Relaxed surfaces of Ti5Zr2Al13 (P4/mmm)

Miller indices refer to the conventional cell with roughly a = 4.0 Å, c = 20.6 Å. A slab's termination, or an adsorbate's site, needn't be the most stable one. Unless it was free, the lattice is the bulk crystal's, which may come from another functional.

A (115) slab (65 Al, 25 Ti and 10 Zr atoms, net moment 12.6 μB), relaxed in r2SCAN:
100
Lattice="5.6557 0 0 2.8279 24.9671 0 0 0 24.7062" pbc="T T F"
Al 1.417 12.417 7.427
Al 4.239 12.417 7.427
Zr 5.656 14.961 7.443
Al 5.656 10.013 7.499
Al 5.656 0.449 7.621
Al 1.42 2.858 7.607
Al 4.236 2.858 7.607
Al 2.828 5.242 7.601
Al 1.409 7.642 7.572
Al 4.247 7.642 7.572
Al 2.828 15.233 7.61
Al 5.656 20.582 7.604
Al 4.255 23.041 7.616
Al 7.057 23.041 7.616
Ti 2.828 10.049 7.842
Ti 4.222 17.713 7.773
Ti 7.09 17.713 7.773
Zr 2.828 20.513 7.819
Ti 2.828 0.471 7.943
Ti 5.656 5.247 7.923
Al 1.384 10.925 9.912
Al 4.272 10.925 9.912
Zr 2.828 13.369 9.866
Ti 4.247 16.129 9.939
Ti 7.065 16.129 9.939
Al 1.396 1.272 10.049
Al 4.26 1.272 10.049
Al 5.656 3.646 10.038
Al 1.432 6.09 10.022
Al 4.224 6.09 10.022
Al 2.828 8.47 9.983
Al 5.656 13.632 9.986
Al 2.828 18.674 10
Ti 2.828 3.673 10.119
Ti 5.656 8.492 10.084
Zr 5.656 18.966 10.082
Al 4.241 21.43 10.068
Al 7.071 21.43 10.068
Ti 2.828 23.821 10.13
Al 5.656 23.798 10.054
Zr 5.656 11.801 12.206
Al 1.414 4.49 12.343
Al 4.242 4.49 12.343
Ti 2.828 6.917 12.329
Al 5.656 6.904 12.326
Al 1.412 9.338 12.297
Al 4.243 9.338 12.297
Al 5.656 17.072 12.293
Al 2.828 2.074 12.353
Ti 5.656 2.074 12.353
Al 2.828 12.043 12.413
Ti 4.242 14.557 12.353
Ti 7.07 14.557 12.353
Al 4.24 19.777 12.409
Al 7.071 19.777 12.409
Al 2.828 22.211 12.381
Ti 5.656 22.197 12.377
Al 4.242 24.625 12.364
Al 7.07 24.625 12.364
Zr 2.828 17.314 12.5
Ti 2.828 0.475 14.587
Ti 5.656 5.294 14.576
Al 1.413 7.685 14.638
Al 4.243 7.685 14.638
Zr 2.828 10.149 14.624
Ti 2.828 20.623 14.622
Al 5.656 0.502 14.669
Al 1.396 2.876 14.657
Al 4.26 2.876 14.657
Al 2.828 5.317 14.652
Al 5.656 10.441 14.706
Al 2.828 15.482 14.72
Al 5.656 20.645 14.723
Al 4.26 23.025 14.684
Al 7.052 23.025 14.684
Ti 4.237 12.986 14.767
Ti 7.074 12.986 14.767
Zr 5.656 15.746 14.84
Al 4.212 18.19 14.794
Al 7.1 18.19 14.794
Ti 2.828 3.677 16.763
Ti 2.828 23.868 16.783
Zr 5.656 8.602 16.887
Ti 1.394 11.402 16.934
Ti 4.262 11.402 16.934
Ti 5.656 19.066 16.864
Al 1.42 1.29 17.099
Al 4.236 1.29 17.099
Al 5.656 3.698 17.085
Al 1.427 6.074 17.09
Al 4.229 6.074 17.09
Al 2.828 8.532 17.103
Al 5.656 13.882 17.097
Al 4.237 21.473 17.134
Al 7.074 21.473 17.134
Al 5.656 23.873 17.105
Al 2.828 19.102 17.207
Zr 2.828 14.154 17.263
Al 4.245 16.698 17.279
Al 7.067 16.698 17.279

A (001) slab (13 Al, 5 Ti and 2 Zr atoms, net moment 1.8 μB), relaxed in r2SCAN with the first 8 atoms held:
20
Lattice="3.9992 0 0 0 3.9992 0 0 0 33.6136" pbc="T T F"
Al 2 0 13.403
Al 0 2 13.403
Zr 0 0 15.392
Al 2 2 15.723
Ti 2 0 17.789
Ti 0 2 17.789
Al 2 2 19.854
Zr 0 0 20.185
Al 2 2 7.399
Ti 0 0 7.604
Al 2 0 9.436
Al 0 2 9.436
Ti 0 0 11.425
Al 2 2 11.42
Al 2 0 22.191
Al 0 2 22.191
Ti 0 0 24.149
Al 2 2 24.209
Al 2 0 26.174
Al 0 2 26.174

A (113) slab (52 Al, 20 Ti and 8 Zr atoms, net moment 10.5 μB), relaxed in r2SCAN:
80
Lattice="5.6557 0 0 2.8279 22.2577 0 0 0 25.0868" pbc="T T F"
Al 5.656 11.896 7.464
Al 1.404 1.315 7.707
Al 4.252 1.315 7.707
Ti 2.828 11.892 7.7
Al 1.409 9.596 7.995
Al 4.247 9.596 7.995
Al 2.828 21.192 8.028
Zr 5.656 21.143 8.27
Al 2.828 7.276 8.524
Ti 5.656 7.343 8.824
Ti 4.268 18.548 8.77
Ti 7.044 18.548 8.77
Al 1.424 4.978 9.039
Al 4.232 4.978 9.039
Zr 2.828 15.783 8.979
Al 5.656 16.121 9.084
Al 4.264 13.335 9.436
Al 7.047 13.335 9.436
Al 5.656 2.685 9.598
Ti 2.828 2.657 9.787
Al 2.828 10.926 10.153
Ti 5.656 10.965 10.233
Al 1.41 0.305 10.279
Al 4.246 0.305 10.279
Al 1.433 8.613 10.697
Al 4.223 8.613 10.697
Al 5.656 19.879 10.791
Zr 2.828 20.17 10.835
Al 5.656 6.248 11.238
Ti 4.23 17.391 11.231
Ti 7.082 17.391 11.231
Ti 2.828 6.29 11.324
Zr 5.656 14.647 11.559
Al 1.416 3.929 11.742
Al 4.24 3.929 11.742
Al 2.828 14.956 11.704
Al 4.236 12.28 12.165
Al 7.076 12.28 12.165
Al 2.828 1.575 12.333
Ti 5.656 1.566 12.337
Ti 2.828 9.913 12.75
Al 5.656 9.904 12.754
Al 4.236 21.457 12.921
Al 7.076 21.457 12.921
Al 1.412 7.55 13.345
Al 4.244 7.55 13.345
Al 2.828 18.78 13.383
Zr 5.656 19.09 13.528
Al 2.828 5.231 13.848
Ti 5.656 5.189 13.762
Ti 4.23 16.346 13.856
Ti 7.082 16.346 13.856
Zr 2.828 13.567 14.252
Al 5.656 13.857 14.296
Al 1.395 2.866 14.39
Al 4.261 2.866 14.39
Al 4.238 11.174 14.808
Al 7.074 11.174 14.808
Ti 2.828 0.514 14.854
Al 5.656 0.553 14.933
Ti 5.656 8.823 15.3
Al 2.828 8.794 15.489
Al 4.264 20.402 15.65
Al 7.047 20.402 15.65
Al 1.404 6.501 16.048
Al 4.252 6.501 16.048
Al 5.656 17.616 16.003
Zr 2.828 17.954 16.107
Ti 2.828 4.136 16.263
Ti 4.268 15.189 16.316
Ti 7.044 15.189 16.316
Al 5.656 4.203 16.562
Zr 5.656 12.593 16.816
Al 1.419 1.883 17.092
Al 4.236 1.883 17.092
Al 2.828 12.545 17.059
Al 1.424 10.165 17.38
Al 4.231 10.165 17.38
Ti 2.828 21.844 17.387
Al 5.656 21.841 17.623

A (100) slab (39 Al, 15 Ti and 6 Zr atoms, net moment 8.3 μB), relaxed in r2SCAN with the first 20 atoms held:
60
Lattice="3.9992 0 0 0 20.5775 0 0 0 24.998" pbc="T T F"
Ti 2 0 11.499
Zr 0 2.396 11.499
Al 2 4.385 11.499
Ti 0 6.353 11.499
Al 2 8.325 11.499
Ti 0 10.289 11.499
Al 2 12.253 11.499
Ti 0 14.225 11.499
Al 2 16.192 11.499
Zr 0 18.181 11.499
Ti 0 0 13.499
Al 2 2.066 13.499
Al 0 4.385 13.499
Al 2 6.373 13.499
Al 0 8.325 13.499
Al 2 10.289 13.499
Al 0 12.253 13.499
Al 2 14.205 13.499
Al 0 16.192 13.499
Al 2 18.512 13.499
Zr 0 2.294 7.419
Zr 0 18.283 7.419
Al 2 4.408 7.451
Al 2 8.323 7.453
Al 2 12.255 7.453
Al 2 16.169 7.451
Ti 2 0 7.64
Ti 0 6.36 7.662
Ti 0 10.289 7.674
Ti 0 14.218 7.662
Al 2 2.086 9.449
Al 2 18.491 9.449
Ti 0 0 9.517
Al 0 4.344 9.453
Al 2 6.35 9.496
Al 0 8.319 9.507
Al 2 10.289 9.498
Al 0 12.258 9.507
Al 2 14.228 9.496
Al 0 16.234 9.453
Zr 0 2.394 15.508
Al 2 4.407 15.533
Ti 0 6.347 15.47
Al 2 8.312 15.52
Ti 0 10.289 15.461
Al 2 12.265 15.52
Ti 0 14.23 15.47
Al 2 16.171 15.533
Zr 0 18.183 15.508
Ti 2 0 15.64
Ti 0 0 17.458
Al 2 2.24 17.471
Al 2 6.347 17.54
Al 0 8.318 17.482
Al 2 10.289 17.499
Al 0 12.259 17.482
Al 2 14.231 17.54
Al 2 18.338 17.471
Al 0 4.396 17.561
Al 0 16.181 17.561
